Relaxed structures: Pnnm RuAs2(001) on Fd-3m Ge(110)

2 cells of RuAs2(001) on 3 of Ge(110), with [100] along [001]; the film is strained by +4.2% and −3.1% in the plane and −1.1% along its normal. The learned potential PET-MAD placed the film on the substrate, for up to three pairs of terminations. DFT then relaxed up to 6 Å on each side of the interface, with the rest of the substrate held and the rest of the film rigid, and the same atoms of each slab alone.

The interface (60 As, 66 Ge, 6 H and 30 Ru atoms), relaxed in r2SCAN+rVV10:
162
Lattice="0 5.658 0 -12.0024 0 0 0 0 57.6" pbc="T T F"
H -11.991 1.942 6.911
H -7.991 1.942 6.911
H -3.99 1.942 6.911
H -10.001 5.136 6.907
H -6 5.136 6.907
H -1.999 5.136 6.907
Ge -11.999 2.852 8.153
Ge -7.998 2.852 8.153
Ge -3.997 2.852 8.153
Ge -9.998 4.229 8.153
Ge -5.997 4.229 8.153
Ge -1.997 4.229 8.153
Ge -9.998 0.001 10.125
Ge -5.998 0.001 10.125
Ge -1.997 0.001 10.125
Ge -11.998 1.418 10.124
Ge -7.998 1.418 10.124
Ge -3.997 1.418 10.124
Ge -12.001 2.829 12.127
Ge -8 2.829 12.127
Ge -3.999 2.829 12.127
Ge -9.999 4.246 12.127
Ge -5.999 4.246 12.127
Ge -1.998 4.246 12.127
Ge -10.002 0 14.128
Ge -6.001 0 14.128
Ge -2 0 14.128
Ge -8.002 1.415 14.128
Ge -4.001 1.415 14.128
Ge 0 1.415 14.128
Ge -8.002 2.829 16.128
Ge -4.001 2.829 16.128
Ge 0 2.829 16.128
Ge -10.002 4.244 16.128
Ge -6.001 4.244 16.128
Ge -2 4.244 16.128
Ge -10.002 0 18.128
Ge -6.001 0 18.128
Ge -2 0 18.128
Ge -8.002 1.415 18.128
Ge -4.001 1.415 18.128
Ge 0 1.415 18.128
Ge -8.002 2.829 20.129
Ge -4.001 2.829 20.129
Ge 0 2.829 20.129
Ge -10.002 4.244 20.129
Ge -6.001 4.244 20.129
Ge -2 4.244 20.129
Ge -10.002 0 22.129
Ge -6.001 0 22.129
Ge -2 0 22.129
Ge -8.002 1.415 22.129
Ge -4.001 1.415 22.129
Ge 0 1.415 22.129
Ge -8.002 2.823 24.116
Ge -3.989 2.828 24.141
Ge -0.012 2.828 24.134
Ge -9.992 4.244 24.133
Ge -6.016 4.245 24.141
Ge -2.001 4.25 24.117
Ge -10.004 0.016 26.118
Ge -6.041 0.067 26.108
Ge -3.964 1.347 26.107
Ge -0.002 1.395 26.117
Ge -8.044 1.552 26.202
Ge -1.962 5.519 26.204
Ge -8.117 3.219 28.149
Ge -1.89 3.849 28.146
Ge -11.707 2.478 28.299
Ge -4.211 2.508 28.286
Ge -10.305 4.587 28.298
Ge -5.795 4.56 28.286
As -8.777 1.744 30.035
As -1.234 5.322 30.034
Ru -11.006 0.703 30.072
Ru -5.005 0.704 30.074
As -2.777 1.646 30.28
As -7.232 5.42 30.279
As -11.784 2.541 31.482
As -5.795 2.538 31.495
As -10.228 4.524 31.483
As -4.215 4.528 31.495
Ru -8.009 3.528 31.66
Ru -2 3.539 31.66
Ru -11.006 0.704 33.041
Ru -5.005 0.704 33.061
As -8.799 1.697 33.06
As -2.783 1.67 33.103
As -7.226 5.397 33.103
As -1.21 5.37 33.06
As -11.781 2.544 34.504
As -5.789 2.553 34.511
Ru -8.007 3.542 34.538
Ru -2.002 3.525 34.538
As -10.23 4.522 34.504
As -4.22 4.513 34.511
Ru -11.006 0.703 36.008
Ru -5.004 0.703 36.008
As -8.79 1.69 36.006
As -2.789 1.69 36.006
As -7.219 5.379 36.005
As -1.218 5.379 36.005
As -11.79 2.551 37.486
As -5.788 2.551 37.486
Ru -8.005 3.536 37.486
Ru -2.003 3.536 37.486
As -10.222 4.517 37.487
As -4.221 4.517 37.487
Ru -11.006 0.703 38.967
Ru -5.004 0.703 38.967
As -8.79 1.69 38.966
As -2.789 1.69 38.966
As -7.219 5.379 38.965
As -1.218 5.379 38.965
As -11.79 2.551 40.445
As -5.788 2.551 40.445
Ru -8.005 3.536 40.445
Ru -2.003 3.536 40.445
As -10.222 4.517 40.447
As -4.221 4.517 40.447
Ru -11.006 0.703 41.927
Ru -5.004 0.703 41.927
As -8.79 1.69 41.926
As -2.789 1.69 41.926
As -7.219 5.379 41.925
As -1.218 5.379 41.925
As -11.79 2.551 43.405
As -5.788 2.551 43.405
Ru -8.005 3.536 43.405
Ru -2.003 3.536 43.405
As -10.222 4.517 43.406
As -4.221 4.517 43.406
Ru -11.006 0.703 44.887
Ru -5.004 0.703 44.887
As -8.79 1.69 44.885
As -2.789 1.69 44.885
As -7.219 5.379 44.884
As -1.218 5.379 44.884
As -11.787 2.549 46.365
As -5.785 2.549 46.365
Ru -8.004 3.534 46.372
Ru -2.003 3.534 46.372
As -10.222 4.521 46.366
As -4.221 4.521 46.366
Ru -11.004 0.703 47.814
Ru -5.003 0.703 47.814
As -8.791 1.678 47.837
As -2.79 1.678 47.837
As -7.213 5.385 47.836
As -1.212 5.385 47.836
As -11.784 2.55 49.342
As -5.783 2.55 49.342
Ru -8.005 3.531 49.298
Ru -2.004 3.531 49.298
As -10.222 4.519 49.343
As -4.221 4.519 49.343
Ru -11.008 0.703 50.614
Ru -5.006 0.703 50.614
As -8.805 1.637 50.724
As -2.804 1.637 50.724
As -7.209 5.43 50.721
As -1.208 5.43 50.721

The strained slab of Pnnm RuAs2(001) alone (60 As and 30 Ru atoms), relaxed in r2SCAN+rVV10:
90
Lattice="0 5.658 0 -12.0024 0 0 0 0 33.6" pbc="T T F"
As -8.819 1.645 6.507
As -2.818 1.645 6.507
As -7.191 5.421 6.508
As -1.19 5.421 6.508
Ru -11.006 0.704 6.556
Ru -5.005 0.704 6.556
As -11.798 2.516 7.891
As -5.797 2.516 7.891
Ru -8.005 3.533 7.934
Ru -2.004 3.533 7.934
As -10.214 4.55 7.891
As -4.213 4.55 7.891
Ru -11.006 0.704 9.424
Ru -5.005 0.704 9.424
As -8.79 1.684 9.4
As -2.789 1.684 9.4
As -7.221 5.382 9.4
As -1.22 5.382 9.4
As -11.792 2.55 10.88
As -5.791 2.55 10.88
Ru -8.006 3.533 10.872
Ru -2.005 3.533 10.872
As -10.222 4.515 10.88
As -4.22 4.515 10.88
Ru -11.007 0.702 12.361
Ru -5.006 0.702 12.361
As -8.792 1.689 12.36
As -2.79 1.689 12.36
As -7.221 5.378 12.359
As -1.219 5.378 12.359
As -11.791 2.551 13.839
As -5.79 2.551 13.839
Ru -8.006 3.535 13.839
Ru -2.005 3.535 13.839
As -10.224 4.516 13.841
As -4.223 4.516 13.841
Ru -11.007 0.702 15.321
Ru -5.006 0.702 15.321
As -8.792 1.689 15.32
As -2.79 1.689 15.32
As -7.221 5.378 15.319
As -1.219 5.378 15.319
As -11.791 2.551 16.799
As -5.79 2.551 16.799
Ru -8.006 3.535 16.799
Ru -2.005 3.535 16.799
As -10.224 4.516 16.8
As -4.223 4.516 16.8
Ru -11.007 0.702 18.281
Ru -5.006 0.702 18.281
As -8.792 1.689 18.279
As -2.79 1.689 18.279
As -7.221 5.378 18.278
As -1.219 5.378 18.278
As -11.791 2.551 19.759
As -5.79 2.551 19.759
Ru -8.006 3.535 19.759
Ru -2.005 3.535 19.759
As -10.224 4.516 19.76
As -4.223 4.516 19.76
Ru -11.007 0.702 21.24
Ru -5.006 0.702 21.24
As -8.792 1.689 21.239
As -2.79 1.689 21.239
As -7.221 5.378 21.238
As -1.219 5.378 21.238
As -11.788 2.548 22.719
As -5.787 2.548 22.719
Ru -8.006 3.534 22.726
Ru -2.005 3.534 22.726
As -10.224 4.521 22.72
As -4.223 4.521 22.72
Ru -11.005 0.702 24.168
Ru -5.004 0.702 24.168
As -8.793 1.677 24.191
As -2.792 1.677 24.191
As -7.215 5.385 24.19
As -1.214 5.385 24.19
As -11.786 2.549 25.696
As -5.785 2.549 25.696
Ru -8.006 3.53 25.652
Ru -2.005 3.53 25.652
As -10.223 4.518 25.697
As -4.222 4.518 25.697
Ru -11.009 0.702 26.967
Ru -5.008 0.702 26.967
As -8.807 1.636 27.078
As -2.805 1.636 27.078
As -7.21 5.429 27.075
As -1.209 5.429 27.075
